Relaxed structures from a DFT study of these cases:
- an O vacancy with added 2 H near the interface of amorphous Al2O3 on amorphous InGa3Zn2O8
- an O vacancy near the interface of amorphous Al2O3 on amorphous InGa3Zn2O8

They can include metastable forms and reference structures, such as a clean host or a free molecule. Learned potentials proposed many of the starting structures, and made any amorphous part.

A periodic cell (Al52Ga30H2In10O157Zn20, charge +2), relaxed in r2SCAN:
271
Lattice="11 0 0 0 11 0 0 0 25.3497" pbc="T T T"
Ga 8.369 3.812 0.199
O 7.865 9.371 0.233
O 0.261 9.899 0.267
In 2.537 3.917 0.422
Zn 7.531 0.312 0.698
Zn 3.604 0.698 0.667
Ga 9.581 9.077 0.918
Ga 5.591 5.218 0.957
O 5.876 7.171 0.963
Ga 3.261 7.309 1.047
O 3.725 5.496 1.14
O 5.801 3.169 1.213
O 8.924 5.372 1.177
In 10.919 6.154 1.19
O 1.424 7.722 1.215
O 9.035 2.725 1.57
O 0.399 0.961 1.746
O 3.001 2.314 1.686
Zn 10.985 2.856 1.665
O 3.278 10.15 1.751
Zn 1.429 9.781 1.877
O 6.295 0.346 2.212
O 8.982 10.521 2.152
O 0.793 4.478 2.312
O 9.85 7.762 2.322
Ga 6.04 2.089 2.635
Zn 8.298 6.397 2.738
O 3.901 7.837 2.74
O 6.027 5.428 2.832
Ga 10.298 0.368 3.115
Ga 5.629 7.26 3.108
Zn 8.733 3.639 3.176
O 7.293 7.928 3.363
Ga 2.823 2.009 3.457
Ga 3.844 9.886 3.461
In 7.294 9.97 3.472
O 0.374 9.825 3.599
O 4.657 2.539 3.902
Zn 4.778 4.569 3.928
O 1.022 6.739 3.936
Ga 10.739 8.053 3.929
O 7.285 2.482 3.965
Ga 1.273 4.836 4.054
O 2.864 0.362 4.169
O 8.873 5.188 4.217
O 10.014 1.818 4.266
Zn 2.889 7.129 4.382
O 5.411 9.823 4.421
O 1.721 2.925 4.572
O 3.118 5.15 4.717
O 8.632 10.658 4.963
O 5.014 7.22 5.064
O 2.939 8.943 5.068
Zn 1.578 10.347 5.117
Ga 8.323 1.496 5.177
Ga 5.523 2.462 5.579
O 10.065 7.989 5.627
O 5.977 4.267 5.703
Zn 10.809 2.863 5.758
O 0.557 4.695 5.811
Ga 4.622 8.873 5.942
In 7.986 4.897 6.054
O 6.691 1.173 6.176
Zn 4.956 5.88 6.393
O 8.806 2.824 6.492
In 2.47 3.884 6.486
Zn 10.816 6.346 6.521
H 6.933 7.262 6.629
In 9.18 9.569 6.692
O 0.57 10.304 6.721
O 4.068 2.474 6.761
O 4.583 10.433 7.042
O 6.729 6.476 7.167
O 7.155 9.152 7.271
O 0.956 2.502 7.448
O 9.328 5.555 7.43
O 1.392 7.058 7.444
Ga 6.361 10.793 7.408
Zn 1.477 0.642 7.737
O 3.737 5.143 7.737
O 4.332 8.017 7.833
Ga 0.88 8.745 7.772
O 8.878 0.222 8.1
Ga 4.422 1.826 8.428
In 8.099 2.153 8.396
H 6.557 4.139 8.53
O 10.149 8.836 8.482
O 6.165 1.218 8.716
Zn 2.901 6.817 8.67
Ga 3.894 9.747 8.707
O 3.115 0.666 8.858
In 6.259 7.82 8.912
Ga 5.105 4.672 8.983
O 2.072 9.403 8.965
Ga 0.314 2.798 9.198
Zn 9.245 5.327 9.265
O 9.539 3.331 9.481
O 0.229 0.931 9.691
O 4.407 3.136 9.74
O 5.558 9.726 9.653
O 1.608 3.952 9.823
Ga 9.59 10.978 9.825
O 5.052 6.223 9.928
O 7.97 7.094 9.898
Ga 9.604 7.965 9.997
Zn 1.892 0.011 10.338
O 10.457 6.399 10.332
O 8.213 1.108 10.524
Zn 6.306 0.294 10.608
O 2.472 6.922 10.711
Ga 2.99 3.243 10.898
O 9.762 9.536 11.022
In 0.972 5.42 11.291
O 3.055 9.828 11.304
O 2.375 1.652 11.52
In 9.166 2.638 11.72
Ga 4.276 6.45 11.68
Zn 7.703 6.326 11.763
O 5.283 1.084 12.045
O 10.976 3.618 12.039
O 3.451 4.666 12.007
Ga 2.234 8.38 11.983
O 8.138 4.489 12.074
O 5.96 7.07 12.267
Zn 3.689 0.158 12.563
O 10.252 1.048 12.796
Ga 1.041 1.436 12.836
O 8.426 7.884 12.904
Ga 9.819 9.11 12.891
O 0.605 8.314 12.952
O 3.454 7.5 13.067
O 0.774 5.647 13.347
Ga 6.159 1.906 13.406
Ga 6.66 8.3 13.505
O 1.959 10.96 13.502
O 8.008 2.145 13.591
O 5.966 3.723 13.624
O 6.526 10.098 13.748
Al 7.81 4.129 13.798
Zn 4.095 4.192 13.754
Al 0.168 4.071 13.852
O 1.362 2.754 14.002
Al 0.742 7.092 14.299
O 9.521 4.047 14.545
O 9.718 10.036 14.462
Ga 9.422 0.953 14.591
O 7.487 5.651 14.738
Al 3.754 7.534 14.89
O 4.198 5.729 15.02
O 5.498 1.397 15.103
O 5.776 7.639 15.073
O 3.427 9.34 15.121
Al 2.047 10.471 15.175
O 2.096 6.865 15.346
O 10.332 7.306 15.287
Al 6.46 10.878 15.306
O 3.295 3.456 15.491
Al 5.882 5.812 15.613
Al 8.775 6.515 15.702
O 10.55 1.925 15.843
Al 1.505 2.526 15.798
O 0.826 4.304 15.805
O 8.055 0.405 15.892
Al 2.528 5.157 15.854
O 2.329 0.972 16.032
Al 9.98 9.006 15.982
O 0.718 9.651 16.041
O 8.294 8.236 16.08
Al 4.798 2.732 16.163
Al 9.844 3.589 16.357
O 5.856 4.146 16.452
O 5.782 9.826 16.519
Al 6.635 8.237 16.732
Al 4.121 9.385 16.772
O 8.15 2.891 16.936
O 9.034 5.203 16.895
O 4.106 7.662 17.011
O 6.736 6.394 17.158
Al 7.37 4.439 17.353
Al 8.036 1.234 17.469
O 2.643 5.305 17.6
O 4.377 1.978 17.659
O 1.618 2.594 17.749
O 2.954 10.223 17.658
Al 1.206 9.637 17.778
Al 2.754 1.054 17.913
Al 2.934 6.98 18.147
O 10.261 9.135 18.084
O 10.396 3.488 18.175
O 1.479 7.973 18.241
O 6.61 0.647 18.326
Al 1.291 4.345 18.372
O 9.44 0.83 18.47
Al -0.001 1.825 18.534
O 6.934 8.562 18.458
O 0.982 0.236 18.571
O 0.215 5.737 18.6
Al 7.337 6.856 18.924
Al 9.551 5.068 18.951
Al 10.839 7.446 18.96
O 7.594 4.799 19.073
O 9.084 6.879 19.07
Al 5.21 1.592 19.209
Al 9.534 10.262 19.339
Al 6.466 10.093 19.37
O 3.473 0.967 19.669
O 4.822 9.368 19.663
O 3.546 6.811 19.774
O 6.025 2.945 20.136
O 2.006 4.245 20.074
O 6.053 6.467 20.092
O 0.568 1.916 20.24
O 8.04 10.088 20.231
Al 1.09 0.163 20.467
Al 6.234 4.728 20.53
O 5.788 0.488 20.619
O 2.217 9.752 20.603
O 9.868 4.702 20.672
O 0.269 7.511 20.68
Al 4.993 7.848 20.651
Al 3.89 10.511 20.676
Al 3.033 5.516 20.835
O 10.539 10.334 20.753
Al 1.416 3.03 21.246
O 4.469 4.66 21.448
Al 6.64 1.842 21.479
Al 0.129 5.83 21.531
Al 1.821 8.152 21.536
O 6.319 8.581 21.669
O 1.876 6.255 21.932
O 3.685 8.143 21.923
Al 7.69 9.567 21.896
O 8.323 2.345 21.963
O 7.266 4.895 22.039
Al 8.952 4.214 22.14
O 1.103 0.415 22.267
O 2.792 2.442 22.255
O 0.52 3.985 22.385
O 4.019 10.912 22.499
Al 10.716 10.183 22.571
Al 4.217 3.404 22.676
O 9.191 9.059 22.705
O 9.87 6.023 22.77
O 7.189 0.084 22.87
O 5.707 2.469 22.853
Al 2.581 0.813 23.042
O 0.904 8.837 23.036
Al 8.524 1.347 23.445
Al 6.66 5.76 23.471
Al 9.325 7.473 23.523
Al 4.275 7.908 23.538
Al 5.471 10.77 23.553
O 5.101 6.409 23.672
O 10.034 0.48 23.862
O 9.34 3.749 23.926
O 7.672 7.104 24.044
Al 0.104 3.964 24.054
O 5.441 9.124 24.228
O 4.109 3.483 24.44
O 2.162 0.541 24.698
O 2.928 8.02 24.685
Al 5.766 2.595 24.766
O 6.71 4.543 24.827
Al 1.096 8.4 24.777
O 5.198 0.857 24.919
O 7.594 1.918 24.862
O 0.983 5.167 24.99
O 10.322 7.695 24.982
O 0.582 2.597 25.075
Al 6.674 8.164 25.091
Al 0.445 0.753 25.196

A periodic cell (Al52Ga30H2In10O157Zn20, charge +2), relaxed in r2SCAN:
271
Lattice="11 0 0 0 11 0 0 0 25.3497" pbc="T T T"
Ga 8.358 3.851 0.22
O 7.834 9.361 0.246
O 0.279 9.898 0.284
In 2.523 3.899 0.427
Zn 7.438 0.291 0.629
Zn 3.614 0.661 0.651
O 5.613 7.209 0.802
Ga 9.574 9.089 0.904
Ga 5.55 5.24 0.967
Ga 3.443 7.336 1.023
O 5.803 3.186 1.223
O 8.946 5.41 1.167
O 3.69 5.461 1.196
In 10.966 6.175 1.206
O 1.515 7.715 1.22
O 8.988 2.77 1.616
O 3.011 2.274 1.667
Zn 10.932 2.872 1.653
O 3.301 10.091 1.725
O 0.396 0.989 1.753
Zn 1.446 9.697 1.882
O 8.982 10.532 2.141
O 6.246 0.33 2.179
O 0.794 4.46 2.308
O 9.847 7.773 2.299
Ga 6.028 2.073 2.62
Zn 8.295 6.368 2.744
O 6.002 5.496 2.832
O 3.933 7.812 2.847
Ga 10.297 0.382 3.101
O 7.287 7.957 3.206
Zn 8.68 3.63 3.251
Ga 2.812 1.968 3.434
Ga 5.633 7.269 3.373
Ga 3.873 9.86 3.434
In 7.288 9.991 3.418
O 0.37 9.82 3.595
O 4.635 2.503 3.877
Zn 4.742 4.524 3.862
O 0.925 6.701 3.907
Ga 10.691 8.062 3.91
O 7.249 2.412 3.986
Ga 1.267 4.801 4.052
O 2.864 0.312 4.153
O 9.996 1.787 4.302
O 8.743 5.185 4.287
Zn 2.747 7.14 4.319
O 5.416 9.777 4.41
O 1.762 2.936 4.558
O 3.127 5.225 4.704
O 8.58 10.637 4.966
O 2.928 8.881 5.116
Zn 1.573 10.312 5.11
Ga 8.293 1.478 5.233
O 5.336 7.283 5.283
Ga 5.508 2.404 5.561
O 5.891 4.239 5.612
O 10.043 7.991 5.609
Zn 10.733 2.876 5.801
O 0.526 4.679 5.805
Ga 4.577 8.873 5.987
O 6.677 1.155 6.245
In 7.832 4.874 6.152
Zn 4.838 5.831 6.374
H 6.936 8.421 6.368
O 8.801 2.819 6.517
In 2.436 3.839 6.494
Zn 10.744 6.32 6.5
In 9.303 9.627 6.641
O 4.056 2.444 6.744
O 0.533 10.292 6.708
O 4.718 10.38 7.074
O 7.229 8.921 7.154
O 0.953 2.462 7.427
O 9.162 5.736 7.407
O 1.273 7.052 7.496
Ga 6.49 10.755 7.567
Zn 1.502 0.608 7.75
O 3.579 5.132 7.721
O 6.306 5.8 7.773
Ga 0.851 8.748 7.825
O 4.26 7.995 7.877
O 8.526 0.113 8.071
Ga 4.444 1.848 8.425
In 7.978 2.258 8.481
O 10.118 8.992 8.565
H 6.897 3.71 8.75
Zn 2.815 6.772 8.705
Ga 3.939 9.736 8.726
O 3.153 0.663 8.849
O 6.093 1.15 8.81
Ga 5.133 4.794 8.861
O 2.077 9.464 8.925
In 6.178 7.621 8.955
Ga 0.333 2.766 9.189
Zn 9.19 5.297 9.227
O 9.606 3.34 9.487
O 5.721 9.665 9.536
O 0.187 0.862 9.59
O 4.471 3.239 9.656
Ga 9.544 10.896 9.746
O 1.618 3.934 9.809
O 7.952 7.078 9.93
O 4.907 6.2 10.02
Ga 9.573 7.953 10.021
O 10.448 6.385 10.25
Zn 1.903 0.026 10.328
O 8.255 1.086 10.5
Zn 6.336 0.259 10.627
O 2.37 6.919 10.724
Ga 3.047 3.276 10.843
O 9.714 9.52 11.047
In 0.921 5.396 11.275
O 3.088 9.808 11.26
O 2.391 1.674 11.463
In 9.19 2.615 11.709
Zn 7.711 6.302 11.798
Ga 4.264 6.41 11.758
O 5.3 1.056 12.041
O 3.435 4.642 12.041
Ga 2.223 8.375 11.963
O 0.002 3.584 12.053
O 8.17 4.469 12.083
O 5.968 7.039 12.303
Zn 3.701 0.143 12.544
O 10.283 1.045 12.803
Ga 1.066 1.476 12.807
O 8.441 7.857 12.937
Ga 9.813 9.11 12.903
O 0.61 8.338 12.964
O 3.446 7.512 13.067
O 0.724 5.659 13.333
Ga 6.172 1.889 13.405
Ga 6.674 8.284 13.52
O 1.983 10.981 13.472
O 8.022 2.124 13.583
O 5.976 3.705 13.617
O 6.542 10.085 13.749
Zn 4.097 4.147 13.771
Al 7.824 4.109 13.8
Al 0.18 4.07 13.867
O 1.391 2.761 14.007
Al 0.739 7.097 14.295
O 9.715 10.037 14.471
Ga 9.439 0.952 14.592
O 9.529 4.029 14.552
O 7.494 5.637 14.738
Al 3.754 7.533 14.897
O 4.202 5.722 15.009
O 5.508 1.387 15.102
O 5.777 7.633 15.081
O 3.427 9.343 15.114
Al 2.048 10.477 15.15
O 2.097 6.855 15.333
O 10.338 7.309 15.3
Al 6.473 10.869 15.306
O 3.307 3.449 15.507
Al 5.886 5.804 15.607
Al 8.78 6.515 15.698
Al 1.515 2.522 15.801
O 0.837 4.305 15.798
O 8.063 0.407 15.895
O 10.564 1.924 15.851
Al 2.537 5.154 15.852
O 2.336 0.967 16.027
Al 9.982 9.008 15.991
O 0.726 9.657 16.031
O 8.293 8.233 16.081
Al 4.811 2.72 16.169
Al 9.844 3.584 16.36
O 5.861 4.139 16.448
O 5.785 9.821 16.516
Al 6.635 8.231 16.735
Al 4.122 9.391 16.767
O 8.154 2.891 16.941
O 9.037 5.203 16.894
O 4.095 7.664 16.998
O 6.734 6.387 17.158
Al 7.372 4.441 17.352
Al 8.036 1.233 17.472
O 2.643 5.307 17.598
O 4.386 1.97 17.663
O 1.625 2.595 17.747
O 2.96 10.226 17.663
Al 1.213 9.645 17.768
Al 2.761 1.054 17.915
Al 2.929 6.983 18.141
O 10.26 9.142 18.072
O 10.405 3.494 18.174
O 1.478 7.98 18.237
O 6.612 0.64 18.328
Al 1.288 4.348 18.368
O 9.443 0.836 18.469
Al 0.003 1.827 18.526
O 6.929 8.555 18.461
O 0.981 0.239 18.568
O 0.216 5.745 18.591
Al 9.553 5.077 18.945
Al 7.338 6.851 18.925
Al 10.839 7.452 18.952
O 7.599 4.803 19.072
O 9.086 6.886 19.064
Al 5.218 1.585 19.215
Al 9.539 10.267 19.333
Al 6.466 10.087 19.378
O 4.813 9.374 19.647
O 3.477 0.969 19.673
O 3.548 6.808 19.765
O 6.045 2.939 20.133
O 1.99 4.251 20.073
O 6.054 6.463 20.093
O 0.562 1.921 20.236
O 8.048 10.092 20.224
Al 1.077 0.171 20.466
Al 6.234 4.724 20.528
O 5.8 0.486 20.626
Al 4.994 7.851 20.633
O 2.198 9.761 20.592
O 9.87 4.719 20.668
O 0.265 7.519 20.676
Al 3.873 10.501 20.669
Al 3.033 5.514 20.826
O 10.532 10.335 20.758
Al 1.399 3.039 21.247
O 4.462 4.635 21.416
Al 6.656 1.843 21.479
Al 0.124 5.845 21.529
Al 1.815 8.163 21.527
O 6.326 8.602 21.634
O 1.878 6.261 21.924
O 3.677 8.184 21.888
Al 7.699 9.578 21.889
O 8.338 2.356 21.967
O 7.273 4.89 22.038
Al 8.963 4.221 22.141
O 1.09 0.423 22.267
O 2.774 2.459 22.262
O 0.493 3.985 22.388
O 4.005 10.936 22.485
Al 10.716 10.183 22.578
Al 4.214 3.407 22.67
O 9.188 9.06 22.719
O 9.864 6.032 22.774
O 7.203 0.102 22.864
O 5.706 2.469 22.851
Al 2.568 0.827 23.035
O 0.912 8.842 23.04
Al 8.538 1.372 23.455
Al 6.657 5.766 23.456
O 5.088 6.404 23.522
Al 9.321 7.475 23.543
Al 4.279 7.916 23.492
Al 5.47 10.799 23.512
O 10.034 0.48 23.881
O 9.328 3.759 23.944
Al 0.093 3.972 24.062
O 7.659 7.108 24.066
O 5.441 9.149 24.166
O 4.109 3.487 24.439
O 2.165 0.546 24.695
O 2.958 8.016 24.662
Al 5.765 2.612 24.765
O 6.691 4.576 24.843
Al 1.136 8.393 24.779
O 5.221 0.855 24.916
O 7.591 1.938 24.866
O 0.982 5.168 24.991
O 10.342 7.705 24.988
O 0.573 2.6 25.08
Al 6.628 8.181 25.068
Al 0.452 0.752 25.211

A periodic cell (Al52Ga30H2In10O157Zn20, charge +4), relaxed in r2SCAN:
271
Lattice="11 0 0 0 11 0 0 0 25.3497" pbc="T T T"
Ga 8.459 3.677 0.045
O 7.885 9.347 0.154
O 0.351 9.935 0.242
In 2.551 3.863 0.27
Zn 7.456 0.285 0.698
Zn 3.669 0.731 0.74
Ga 9.614 9.151 0.832
Ga 5.744 5.183 0.987
O 6.431 6.928 0.98
O 8.981 5.257 1.062
O 5.861 3.22 1.228
In 10.913 6.189 1.194
Ga 3.229 7.229 1.16
O 3.796 5.396 1.263
O 1.442 7.741 1.306
O 9.112 2.64 1.47
Zn 0.065 2.915 1.558
O 0.458 1.016 1.679
O 3.032 2.418 1.738
O 3.317 10.19 1.849
Zn 1.461 9.822 1.876
O 8.959 10.537 2.084
O 9.764 7.803 2.232
O 6.337 0.509 2.304
Zn 8.094 6.584 2.298
O 0.683 4.549 2.365
Ga 6.096 2.256 2.736
Zn 8.867 3.859 2.844
O 3.972 7.741 2.8
Ga 10.283 0.429 2.981
O 5.893 5.385 3.026
Zn 4.144 4.617 3.244
In 7.22 9.964 3.41
Ga 2.758 2.056 3.496
Ga 5.612 7.178 3.52
O 7.256 7.93 3.458
O 0.311 9.858 3.531
Ga 3.819 9.983 3.58
O 4.614 2.668 3.913
O 8.964 5.372 3.926
Ga 10.555 8.14 3.866
O 7.381 2.77 3.995
O 0.858 6.849 4.049
Ga 1.065 4.951 4.096
O 9.981 1.747 4.229
O 2.791 0.439 4.252
Zn 2.747 7.245 4.401
O 5.391 9.838 4.471
O 1.632 3.013 4.583
O 2.97 5.264 4.661
O 8.447 10.677 4.942
Ga 8.257 1.512 5.102
O 2.938 9.008 5.113
Zn 1.463 10.334 5.085
O 5.033 7.269 5.324
In 7.941 4.649 5.495
Ga 5.377 2.569 5.621
O 9.906 8.122 5.589
Zn 10.832 2.739 5.67
O 0.328 4.733 5.839
O 6.027 4.228 6.088
Ga 4.671 8.98 6.079
O 6.599 1.289 6.175
Zn 4.811 5.717 6.301
Zn 10.518 6.418 6.342
O 8.861 2.82 6.426
In 2.288 3.997 6.482
In 8.756 9.48 6.617
O 0.363 10.491 6.619
O 3.903 2.639 6.766
O 8.653 5.839 7.068
O 4.46 10.618 7.067
O 6.743 9.117 7.161
O 0.916 2.528 7.431
O 0.891 7.213 7.544
Ga 6.253 10.921 7.538
Zn 1.548 0.658 7.633
O 3.357 5.398 7.678
H 6.921 5.699 7.744
Ga 0.556 8.967 7.694
O 8.417 0.173 8.025
O 4.073 8.218 7.989
O 6.039 5.958 8.079
In 8.029 2.221 8.241
Ga 4.338 2.095 8.446
O 9.866 9.12 8.586
O 6.084 1.55 8.728
Zn 2.509 7.097 8.654
O 1.835 9.768 8.74
Ga 3.744 9.976 8.746
Zn 9.087 5.835 8.819
O 3.084 0.899 8.941
Ga 4.607 5.156 9.034
In 5.998 7.99 8.991
Ga 0.328 2.822 9.173
O 9.531 3.637 9.197
O 5.563 10.043 9.521
Ga 9.481 10.93 9.628
O 0.037 1.027 9.659
O 4.357 3.473 9.703
O 1.544 4.014 9.851
O 7.763 7.316 9.879
H 9.32 3.891 10.12
O 4.629 6.578 10.145
Ga 9.403 8.128 10.146
Zn 1.741 0.141 10.303
O 10.066 6.408 10.311
O 8.253 1.258 10.39
Zn 6.316 0.546 10.549
O 1.895 7.071 10.569
Ga 2.939 3.346 10.947
O 9.706 9.682 11.089
O 2.97 9.832 11.095
In 0.687 5.481 11.218
O 2.353 1.702 11.502
Zn 7.834 6.26 11.75
In 9.17 2.395 11.93
Ga 2.17 8.37 11.873
O 10.884 3.569 11.975
O 8.165 4.373 12.046
Ga 4.423 6.398 11.957
O 5.281 1.087 12.058
O 3.474 4.699 12.094
Zn 3.711 0.075 12.422
O 6.115 6.917 12.426
O 10.33 0.922 12.923
Ga 1.112 1.367 12.888
O 8.527 7.878 12.852
Ga 9.867 9.181 12.936
O 3.456 7.573 12.995
O 0.613 8.353 12.979
O 0.63 5.646 13.281
Ga 6.154 1.83 13.469
O 2.059 10.892 13.467
O 6.002 3.656 13.637
Ga 6.795 8.25 13.582
O 8.007 2.012 13.664
Al 0.15 4.045 13.84
Zn 4.127 4.09 13.796
Al 7.815 4.094 13.8
O 6.599 10.05 13.796
O 1.365 2.747 13.983
Al 0.724 7.076 14.27
O 9.516 3.942 14.54
O 9.726 9.984 14.56
Ga 9.458 0.871 14.727
O 7.528 5.611 14.749
Al 3.771 7.51 14.877
O 4.238 5.704 14.968
O 5.822 7.604 15.104
O 3.483 9.3 15.12
O 5.514 1.337 15.156
Al 2.099 10.414 15.168
O 2.117 6.805 15.252
O 10.367 7.249 15.334
Al 6.495 10.824 15.359
O 3.314 3.418 15.504
Al 5.909 5.778 15.622
Al 8.808 6.464 15.738
Al 1.518 2.493 15.8
O 0.833 4.278 15.773
Al 2.534 5.127 15.831
O 10.594 1.884 15.896
O 8.076 0.351 15.975
O 2.34 0.932 16.009
O 0.775 9.583 16.041
O 8.32 8.181 16.091
Al 10.024 8.936 16.052
Al 4.815 2.689 16.198
Al 9.864 3.54 16.383
O 5.875 4.108 16.46
O 5.818 9.771 16.567
Al 6.674 8.184 16.761
Al 4.157 9.328 16.779
O 9.076 5.147 16.908
O 8.174 2.841 16.957
O 4.109 7.6 16.985
O 6.779 6.333 17.18
Al 7.401 4.395 17.364
Al 8.054 1.199 17.535
O 2.651 5.277 17.572
O 2.986 10.172 17.65
O 4.38 1.923 17.679
O 1.643 2.553 17.74
Al 1.245 9.578 17.781
Al 2.764 0.994 17.911
O 10.292 9.086 18.089
O 10.421 3.442 18.21
Al 2.97 6.933 18.156
O 1.504 7.912 18.267
O 6.626 0.595 18.367
Al 1.363 4.287 18.4
O 9.474 0.794 18.51
O 6.995 8.501 18.481
O 1.024 0.186 18.566
Al 0.036 1.777 18.552
O 0.282 5.654 18.738
Al 7.39 6.801 18.945
Al 9.596 4.994 19.012
Al 10.886 7.382 19.018
O 7.643 4.713 19.093
O 9.136 6.804 19.089
Al 5.205 1.516 19.217
Al 6.507 10.022 19.389
Al 9.584 10.22 19.363
O 3.477 0.884 19.687
O 4.87 9.286 19.678
O 3.631 6.753 19.757
O 2.164 4.149 20.043
O 6.03 2.86 20.145
O 6.116 6.396 20.107
O 0.638 1.868 20.249
O 8.085 10.04 20.255
Al 1.183 0.11 20.467
Al 6.272 4.652 20.51
O 5.775 0.391 20.634
O 2.284 9.67 20.625
O 0.289 7.458 20.743
Al 5.056 7.777 20.672
Al 3.956 10.436 20.706
O 9.865 4.662 20.772
Al 3.13 5.454 20.812
O 10.62 10.293 20.753
Al 1.552 2.956 21.229
Al 6.627 1.725 21.465
O 4.561 4.636 21.482
Al 0.249 5.738 21.546
Al 1.891 8.085 21.56
O 6.39 8.487 21.69
O 8.336 2.147 21.89
O 1.99 6.218 21.883
Al 7.763 9.466 21.91
Al 8.885 3.895 22.029
O 7.312 4.767 22.009
O 3.769 8.056 21.97
O 2.916 2.353 22.222
O 1.197 0.356 22.279
O 0.737 3.986 22.337
Al 10.811 10.13 22.565
O 4.086 10.817 22.555
Al 4.3 3.339 22.657
O 9.299 8.992 22.685
O 5.762 2.376 22.858
O 7.226 10.962 22.899
O 10.319 5.962 23.036
Al 2.671 0.766 23.054
O 1.002 8.793 23.067
Al 8.55 1.195 23.42
Al 6.766 5.669 23.445
Al 9.513 7.415 23.504
Al 4.326 7.838 23.599
Al 5.525 10.684 23.623
O 10.104 0.44 23.834
O 9.395 3.669 23.764
O 5.265 6.41 23.839
Al 0.101 4.261 23.923
O 7.839 7.009 23.906
O 5.489 9.04 24.3
O 4.186 3.459 24.417
O 2.253 0.644 24.731
O 6.787 4.408 24.745
O 7.65 1.859 24.814
Al 5.844 2.581 24.753
O 2.988 7.919 24.773
Al 1.163 8.388 24.813
O 5.287 0.818 24.984
O 0.619 2.733 24.979
O 1.089 5.259 25.032
O 10.386 7.736 25.016
Al 6.804 8.025 24.986
Al 0.506 0.829 25.131
